Relaxed surfaces of Bi2CaS4 (R-3m)

Miller indices refer to the conventional cell with roughly a = 4.0 Å, c = 36.9 Å. A slab's termination, or an adsorbate's site, needn't be the most stable one. Unless it was free, the lattice is the bulk crystal's, which may come from another functional.

A (0001) slab (Bi2CaS4), relaxed in r2SCAN+rVV10:
7
Lattice="4.021 0 0 -2.0105 3.4823 0 0 0 24.8923" pbc="T T F"
S 0 0 7.516
Bi 0 2.322 8.928
S 2.011 1.161 10.841
Ca 0 0 12.446
S 0 2.322 14.052
Bi 2.011 1.161 15.964
S 0 0 17.376
